Relaxed structures from a DFT study of these cases:
- MoOF4 adsorbed on a full inhibitor layer of butanethiol (bound by BuSH → C4H9S* + ½ H2; 5.9 per nm²) on bare Mo(110)
- the reaction [C4H9S]* + MoOF4 → F* + [C4H9S]MoOF3* at a full inhibitor layer of butanethiol (bound by BuSH → C4H9S* + ½ H2; 5.9 per nm²) on bare Mo(110)
- the reaction MoOF4 → MoOF3* + F* at a full inhibitor layer of butanethiol (bound by BuSH → C4H9S* + ½ H2; 5.9 per nm²) on bare Mo(110)
- MoOF4 adsorbed on a full inhibitor layer of butanethiol (bound by BuSH → C4H9S* + ½ H2; 5.9 per nm²), less one molecule per cell, on bare Mo(110)
- the reaction [C4H9S]* + MoOF4 → F* + [C4H9S]MoOF3* at a full inhibitor layer of butanethiol (bound by BuSH → C4H9S* + ½ H2; 5.9 per nm²), less one molecule per cell, on bare Mo(110)
- the reaction MoOF4 → MoF4* + O* at a full inhibitor layer of butanethiol (bound by BuSH → C4H9S* + ½ H2; 5.9 per nm²), less one molecule per cell, on bare Mo(110)
- the reaction MoOF4 → MoOF4* (between the inhibitors) at a full inhibitor layer of butanethiol (bound by BuSH → C4H9S* + ½ H2; 5.9 per nm²), less one molecule per cell, on bare Mo(110)
- the reaction MoOF4 → MoOF3* + F* at a full inhibitor layer of butanethiol (bound by BuSH → C4H9S* + ½ H2; 5.9 per nm²), less one molecule per cell, on bare Mo(110)

They can include metastable forms and reference structures, such as a clean host or a free molecule. Learned potentials proposed many of the starting structures, and made any amorphous part.

A slab (C28FH63Mo88S7), relaxed in r2SCAN+rVV10 with the first 44 atoms held:
187
Lattice="12.9631 0 0 -6.1003 11.8623 0 0 0 30" pbc="T T F"
Mo 6.482 0 6
Mo 9.15 0.539 6
Mo 11.819 1.078 6
Mo 1.525 1.618 6
Mo 4.194 2.157 6
Mo 6.863 2.696 6
Mo 9.532 3.235 6
Mo -0.762 3.774 6
Mo 1.906 4.314 6
Mo 4.575 4.853 6
Mo 7.244 5.392 6
Mo -3.05 5.931 6
Mo -0.381 6.47 6
Mo 2.288 7.01 6
Mo 4.957 7.549 6
Mo 7.625 8.088 6
Mo -2.669 8.627 6
Mo 0 9.166 6
Mo 2.669 9.706 6
Mo 5.338 10.245 6
Mo -4.957 10.784 6
Mo -2.288 11.323 6
Mo 0 0 8.223
Mo 2.669 0.539 8.223
Mo 5.338 1.078 8.223
Mo 8.007 1.618 8.223
Mo 10.676 2.157 8.223
Mo 0.381 2.696 8.223
Mo 3.05 3.235 8.223
Mo 5.719 3.774 8.223
Mo 8.388 4.314 8.223
Mo -1.906 4.853 8.223
Mo 0.763 5.392 8.223
Mo 3.431 5.931 8.223
Mo 6.1 6.47 8.223
Mo 8.769 7.01 8.223
Mo -1.525 7.549 8.223
Mo 1.144 8.088 8.223
Mo 3.813 8.627 8.223
Mo 6.482 9.166 8.223
Mo -3.813 9.706 8.223
Mo -1.144 10.245 8.223
Mo 1.525 10.784 8.223
Mo 4.194 11.323 8.223
Mo 6.505 0.001 10.419
Mo 9.15 0.548 10.447
Mo 11.791 1.112 10.413
Mo 1.56 1.59 10.433
Mo 6.836 2.726 10.448
Mo 1.88 4.331 10.43
Mo 7.243 5.389 10.449
Mo 9.891 5.954 10.43
Mo -0.377 6.457 10.449
Mo -2.656 8.61 10.436
Mo 5.363 10.233 10.433
Mo -4.943 10.778 10.443
Mo 4.185 2.157 10.469
Mo 9.542 3.236 10.468
Mo -0.778 3.766 10.452
Mo 4.551 4.851 10.469
Mo 2.283 7.023 10.5
Mo 4.963 7.554 10.491
Mo 7.61 8.091 10.455
Mo 0.023 9.167 10.479
Mo 2.673 9.734 10.472
Mo -2.264 11.317 10.462
Mo 0 0.024 12.54
Mo 8.012 1.608 12.532
Mo 0.406 2.67 12.549
Mo -3.76 9.702 12.548
Mo 5.34 1.025 12.6
Mo 3.067 3.23 12.641
Mo 8.386 4.352 12.649
Mo -1.946 4.842 12.576
Mo 6.125 6.529 12.599
Mo -1.476 7.56 12.644
Mo 1.066 8.003 12.631
Mo -1.111 10.257 12.569
Mo 4.288 11.357 12.572
Mo 5.797 3.76 12.696
Mo 0.783 5.404 12.667
Mo 3.351 5.843 12.656
Mo 8.774 6.996 12.651
Mo 3.919 8.678 12.665
Mo 6.523 9.218 12.688
Mo 1.549 10.798 12.714
Mo 2.66 0.494 12.772
Mo 10.664 2.166 12.762
F 2.062 9.136 14.14
S 9.034 0.421 14.341
S -0.856 3.62 14.344
S 3.939 1.84 14.399
S 4.499 7.071 14.374
S -4.984 10.878 14.374
S 7.217 3.779 14.737
S -2.735 6.881 14.653
H 7.197 6.131 15.342
H -2.722 9.206 15.309
H -0.383 8.183 15.568
C 7.078 5.203 15.91
C -2.504 8.281 15.852
H 0.687 0.66 16.022
H 0.404 5.607 16.089
C 4.035 7.259 16.147
H 2.956 7.432 16.133
C -5.439 11.431 16.102
C 8.744 0.38 16.165
C 3.706 1.749 16.234
C -0.766 3.814 16.179
H 1.358 4.138 16.198
H 4.58 9.323 16.248
H 6.483 11.12 16.224
H 7.7 0.681 16.285
H 6.065 5.173 16.32
H 2.628 1.832 16.398
H 9.624 2.308 16.442
C -1.09 8.297 16.402
H -0.858 10.424 16.43
H 4.043 0.752 16.527
H -1.699 4.306 16.467
H 2.761 11.2 16.471
H -0.744 2.805 16.598
H 4.154 3.815 16.557
C 0.449 4.624 16.577
H 9.111 5.136 16.553
H 4.234 6.3 16.632
H -3.243 8.152 16.647
H 10.724 0.964 16.735
H 5.539 2.748 16.706
H 5.872 8.219 16.696
C 4.794 8.396 16.796
C 9.693 1.309 16.89
C 4.474 2.84 16.948
H 1.37 9.364 16.941
H -3.494 10.973 16.888
C 8.116 5.114 17.012
H -0.935 7.436 17.065
C -0.766 9.592 17.14
C -4.541 10.914 17.203
H 7.97 7.21 17.439
H -4.746 9.852 17.38
H 8.028 4.157 17.541
C 0.638 9.57 17.728
H -1.504 9.767 17.932
C 7.989 6.269 18.001
C 0.534 4.794 18.091
H 2.657 5.21 18.14
H 1.648 6.65 18.085
H 0.903 10.522 18.194
H 1.62 0.892 18.311
C 4.43 8.557 18.269
C 9.39 1.39 18.383
H 3.358 8.765 18.356
H 5.083 10.616 18.415
H 8.377 1.789 18.519
C 4.281 2.794 18.461
H -0.394 5.247 18.459
C 1.725 5.645 18.506
H 7.024 6.207 18.518
H -2.874 6.392 18.508
H 0.731 8.789 18.487
C -4.727 11.702 18.498
H 0.596 3.805 18.563
H 3.219 2.929 18.701
H 10.409 3.274 18.721
H 9.38 0.381 18.812
H 4.553 1.798 18.831
H 4.856 4.854 18.822
H 4.602 7.609 18.791
H -5.782 11.684 18.789
H 6.301 9.438 18.906
C 5.232 9.665 18.934
H 11.405 1.853 19.033
H 6.178 3.702 18.981
C 9.124 6.299 19.015
C 10.394 2.259 19.128
C 5.113 3.851 19.174
H -2.805 11.233 19.382
H 9.149 5.378 19.603
H 1.801 5.739 19.592
C -3.866 11.167 19.633
H 9.029 7.137 19.709
H -4.092 10.116 19.832
H 4.946 9.806 19.978
H 10.159 2.328 20.192
H 4.959 3.83 20.255
H -4.027 11.724 20.557

A molecule (C4F3H9MoOS), relaxed in r2SCAN+rVV10:
19
C4F3H9MoOS
C 1.133 -0.877 2.19
C 0.687 0.362 1.426
C 1.094 0.358 -0.045
C 0.6 -0.835 -0.848
S -1.204 -1.145 -0.788
H 0.631 -1.777 1.83
H 2.211 -1.034 2.094
H 0.904 -0.785 3.252
H 1.112 1.255 1.891
H -0.399 0.468 1.497
H 0.759 1.282 -0.523
H 2.188 0.349 -0.121
H 1.028 -1.768 -0.479
H 0.855 -0.733 -1.904
Mo -2.165 0.763 -1.708
O -1.773 2.073 -0.758
F -0.714 0.817 -2.876
F -3.713 0.072 -0.954
F -3.234 1.154 -3.178
